Relaxed structures from a DFT study of HNMe2 adsorbed on amorphous Al2O3 with 7.2 F per nm²

They can include metastable forms and reference structures, such as a clean host or a free molecule. Learned potentials proposed many of the starting structures, and made any amorphous part.

A slab (Al36C2F8H13NO53), relaxed in r2SCAN+rVV10 with the first 52 atoms held:
113
Lattice="10.3634 0 0 -0.0736 10.699 0 0 0 32" pbc="T T F"
H 0.559 4.656 5
H 9.607 0.713 5.199
H 5.632 10.403 5.731
O 0.467 5.129 5.829
O 9.748 10.666 5.761
H 9.216 6.821 6.071
O 5.081 10.394 6.52
H 5.85 3.325 6.611
H 1.074 0.032 6.696
O 8.667 6.339 6.703
O 9.895 2.857 6.856
O 7.309 9.059 6.923
O 7.394 1.112 7.008
O 5.21 2.731 7.013
O 2.407 3.369 7.13
Al 9.449 4.684 7.081
Al 1.776 5.05 7.104
O 2.843 6.349 7.106
Al 8.641 10.293 7.097
O 1.708 0.529 7.281
Al 1.059 2.227 7.485
Al 5.694 1.061 7.626
O 7.882 4.029 7.639
O 9.609 8.793 7.656
Al 8.473 2.212 7.85
Al 5.698 9.097 7.78
Al 8.071 7.673 7.858
O 3.776 9.044 8.201
Al 3.864 3.176 8.336
O 0.419 4.942 8.326
O 9.387 0.712 8.424
Al 3.141 7.388 8.432
O 4.031 1.361 8.509
O 6.329 7.542 8.528
Al 2.936 10.63 8.5
O 5.972 10.427 8.972
Al 6.879 4.149 9.114
O 0.801 2.328 9.245
O 5.134 4.168 9.174
Al 10.305 8.272 9.16
O 1.593 7.613 9.329
O 9.011 7.104 9.36
O 7.605 2.534 9.503
O 2.728 4.054 9.619
Al 0.226 0.58 9.739
O 4.096 6.629 9.674
Al 0.954 4.024 9.782
O 1.936 10.629 9.955
O 7.274 5.504 10.122
Al 5.875 6.843 10.183
O 9.971 9.604 10.252
Al 4.009 4.947 10.604
Al 8.878 5.94 10.708
Al 5.89 10.095 10.683
O 10.069 4.6 10.892
Al 8.13 1.848 11.047
Al 1.995 7.237 11.042
O 9.808 1.269 11.229
O 6.339 8.379 11.211
O 7.006 0.572 11.469
O 2.49 5.625 11.537
O 5.22 5.713 11.639
O 0.316 7.438 11.653
Al 2.599 10.433 11.684
O 4.456 10.557 11.658
Al 10.081 9.138 11.903
O 2.777 8.528 11.98
O 8.044 3.243 12.119
O 2.29 1.435 12.325
O 5.208 2.504 12.314
O 8.617 5.913 12.522
O 0.904 10.182 12.59
Al 9.534 4.292 12.724
Al 0.442 1.199 12.752
Al 5.742 0.699 12.934
O 8.842 8.52 12.943
F 0.394 2.998 12.964
Al 7.059 8.484 12.953
Al 3.605 2.329 13.061
Al 6.632 3.176 13.205
Al 2.263 5.216 13.275
Al 9.963 6.952 13.335
Al 5.152 5.96 13.368
O 0.553 5.428 13.476
O 3.187 3.857 13.631
Al 2.769 8.132 13.719
O 6.597 9.997 13.672
O 6.483 7.068 13.825
O 3.48 6.513 13.855
O 6.156 4.646 14.017
F 4.261 1.022 14.057
O 9.512 1.151 14.055
O 6.815 1.683 14.084
F 1.072 7.871 14.148
O 8.706 4.092 14.416
Al 7.638 5.648 14.438
Al 7.902 0.384 14.659
F 3.443 9.269 14.683
F 9.05 6.746 14.859
Al 9.404 2.618 15.135
F 8.193 9.886 15.769
F 0.468 2.967 15.897
F 8.282 1.798 16.148
H 5.217 6.623 16.177
N 7.188 5.909 16.388
H 5.354 4.879 16.511
H 7.507 6.864 16.55
C 5.752 5.864 16.746
H 9.034 5.098 17.024
H 7.642 3.996 17.137
C 7.977 5.023 17.279
H 5.619 6.065 17.81
H 7.832 5.303 18.323

A slab (Al36C2F8H13NO53), relaxed in r2SCAN+rVV10 with the first 52 atoms held:
113
Lattice="10.3634 0 0 -0.0736 10.699 0 0 0 32" pbc="T T F"
H 0.559 4.656 5
H 9.607 0.713 5.199
H 5.632 10.403 5.731
O 0.467 5.129 5.829
O 9.748 10.666 5.761
H 9.216 6.821 6.071
O 5.081 10.394 6.52
H 5.85 3.325 6.611
H 1.074 0.032 6.696
O 8.667 6.339 6.703
O 9.895 2.857 6.856
O 7.309 9.059 6.923
O 7.394 1.112 7.008
O 5.21 2.731 7.013
O 2.407 3.369 7.13
Al 9.449 4.684 7.081
Al 1.776 5.05 7.104
O 2.843 6.349 7.106
Al 8.641 10.293 7.097
O 1.708 0.529 7.281
Al 1.059 2.227 7.485
Al 5.694 1.061 7.626
O 7.882 4.029 7.639
O 9.609 8.793 7.656
Al 8.473 2.212 7.85
Al 5.698 9.097 7.78
Al 8.071 7.673 7.858
O 3.776 9.044 8.201
Al 3.864 3.176 8.336
O 0.419 4.942 8.326
O 9.387 0.712 8.424
Al 3.141 7.388 8.432
O 4.031 1.361 8.509
O 6.329 7.542 8.528
Al 2.936 10.63 8.5
O 5.972 10.427 8.972
Al 6.879 4.149 9.114
O 0.801 2.328 9.245
O 5.134 4.168 9.174
Al 10.305 8.272 9.16
O 1.593 7.613 9.329
O 9.011 7.104 9.36
O 7.605 2.534 9.503
O 2.728 4.054 9.619
Al 0.226 0.58 9.739
O 4.096 6.629 9.674
Al 0.954 4.024 9.782
O 1.936 10.629 9.955
O 7.274 5.504 10.122
Al 5.875 6.843 10.183
O 9.971 9.604 10.252
Al 4.009 4.947 10.604
Al 8.876 5.942 10.699
Al 5.899 10.093 10.685
O 10.066 4.606 10.878
Al 8.134 1.846 11.042
Al 1.993 7.245 11.043
O 9.808 1.257 11.238
O 6.344 8.368 11.208
O 7.021 0.562 11.477
O 2.487 5.634 11.528
O 5.22 5.709 11.642
O 0.318 7.453 11.657
Al 2.603 10.433 11.691
O 4.467 10.551 11.664
Al 10.085 9.148 11.905
O 2.776 8.535 11.984
O 8.051 3.237 12.113
O 2.311 1.43 12.342
O 5.246 2.471 12.341
O 8.627 5.932 12.502
O 0.901 10.194 12.6
Al 9.544 4.3 12.704
Al 0.452 1.214 12.767
Al 5.744 0.692 12.942
F 0.414 3.009 12.89
Al 7.06 8.435 12.94
O 8.845 8.544 12.958
Al 3.629 2.325 13.071
Al 6.669 3.155 13.23
Al 2.268 5.222 13.266
Al 9.966 6.956 13.334
Al 5.151 5.926 13.378
O 0.561 5.437 13.468
O 3.245 3.886 13.574
O 6.613 9.963 13.648
Al 2.774 8.131 13.724
O 6.488 7.037 13.841
O 3.483 6.513 13.858
O 6.165 4.622 14.028
F 4.28 1.018 14.076
O 9.513 1.179 14.096
O 6.85 1.661 14.12
F 1.073 7.876 14.153
O 8.745 4.107 14.371
Al 7.928 0.324 14.534
Al 7.655 5.624 14.461
F 3.448 9.284 14.669
F 9.021 6.768 14.847
Al 9.466 2.679 15.172
F 0.671 2.987 15.636
F 8.162 10.126 15.891
H 5.206 5.906 16.308
F 8.411 2.31 16.416
N 7.269 5.455 16.42
H 7.052 4.459 16.501
H 6.258 7.279 16.717
C 6.082 6.216 16.877
H 9.29 5.156 16.964
C 8.422 5.707 17.32
H 8.647 6.771 17.314
H 5.894 6.033 17.936
H 8.18 5.387 18.335

A slab (Al36C2F8H13NO53), relaxed in r2SCAN+rVV10 with the first 52 atoms held:
113
Lattice="10.3634 0 0 -0.0736 10.699 0 0 0 32" pbc="T T F"
H 0.559 4.656 5
H 9.607 0.713 5.199
H 5.632 10.403 5.731
O 0.467 5.129 5.829
O 9.748 10.666 5.761
H 9.216 6.821 6.071
O 5.081 10.394 6.52
H 5.85 3.325 6.611
H 1.074 0.032 6.696
O 8.667 6.339 6.703
O 9.895 2.857 6.856
O 7.309 9.059 6.923
O 7.394 1.112 7.008
O 5.21 2.731 7.013
O 2.407 3.369 7.13
Al 9.449 4.684 7.081
Al 1.776 5.05 7.104
O 2.843 6.349 7.106
Al 8.641 10.293 7.097
O 1.708 0.529 7.281
Al 1.059 2.227 7.485
Al 5.694 1.061 7.626
O 7.882 4.029 7.639
O 9.609 8.793 7.656
Al 8.473 2.212 7.85
Al 5.698 9.097 7.78
Al 8.071 7.673 7.858
O 3.776 9.044 8.201
Al 3.864 3.176 8.336
O 0.419 4.942 8.326
O 9.387 0.712 8.424
Al 3.141 7.388 8.432
O 4.031 1.361 8.509
O 6.329 7.542 8.528
Al 2.936 10.63 8.5
O 5.972 10.427 8.972
Al 6.879 4.149 9.114
O 0.801 2.328 9.245
O 5.134 4.168 9.174
Al 10.305 8.272 9.16
O 1.593 7.613 9.329
O 9.011 7.104 9.36
O 7.605 2.534 9.503
O 2.728 4.054 9.619
Al 0.226 0.58 9.739
O 4.096 6.629 9.674
Al 0.954 4.024 9.782
O 1.936 10.629 9.955
O 7.274 5.504 10.122
Al 5.875 6.843 10.183
O 9.971 9.604 10.252
Al 4.009 4.947 10.604
Al 8.878 5.941 10.707
Al 5.892 10.095 10.683
O 10.068 4.6 10.89
Al 8.129 1.849 11.047
Al 1.994 7.238 11.042
O 9.807 1.27 11.228
O 6.34 8.378 11.212
O 7.008 0.57 11.472
O 2.489 5.626 11.536
O 5.221 5.71 11.639
O 0.316 7.44 11.655
Al 2.6 10.431 11.685
O 4.458 10.556 11.66
Al 10.081 9.138 11.903
O 2.777 8.528 11.982
O 8.042 3.245 12.12
O 2.292 1.434 12.324
O 5.212 2.501 12.315
O 8.619 5.917 12.518
O 0.904 10.183 12.589
Al 0.445 1.202 12.749
Al 9.532 4.296 12.721
Al 5.744 0.697 12.937
O 8.844 8.522 12.948
F 0.395 3.002 12.957
Al 7.06 8.48 12.953
Al 3.608 2.328 13.059
Al 6.632 3.177 13.209
Al 2.261 5.218 13.274
Al 9.959 6.953 13.338
Al 5.151 5.956 13.366
O 0.552 5.431 13.478
O 3.189 3.859 13.62
Al 2.769 8.13 13.721
O 6.604 9.994 13.677
O 6.485 7.059 13.82
O 3.481 6.511 13.856
O 6.147 4.643 14.028
F 4.263 1.02 14.058
O 9.514 1.155 14.05
O 6.815 1.684 14.087
F 1.071 7.872 14.151
O 8.71 4.095 14.412
Al 7.638 5.645 14.459
Al 7.91 0.391 14.649
F 3.449 9.269 14.68
F 9.035 6.748 14.863
Al 9.424 2.627 15.127
F 8.21 9.925 15.787
F 0.506 2.965 15.859
F 8.301 1.839 16.155
H 6.076 7.595 16.241
N 7.136 5.765 16.406
H 6.269 5.24 16.49
H 7.758 7.763 16.727
C 6.862 7.16 16.854
H 8.119 4.043 17.144
H 9.11 5.521 17.111
C 8.119 5.118 17.312
H 6.561 7.16 17.902
H 7.855 5.311 18.353
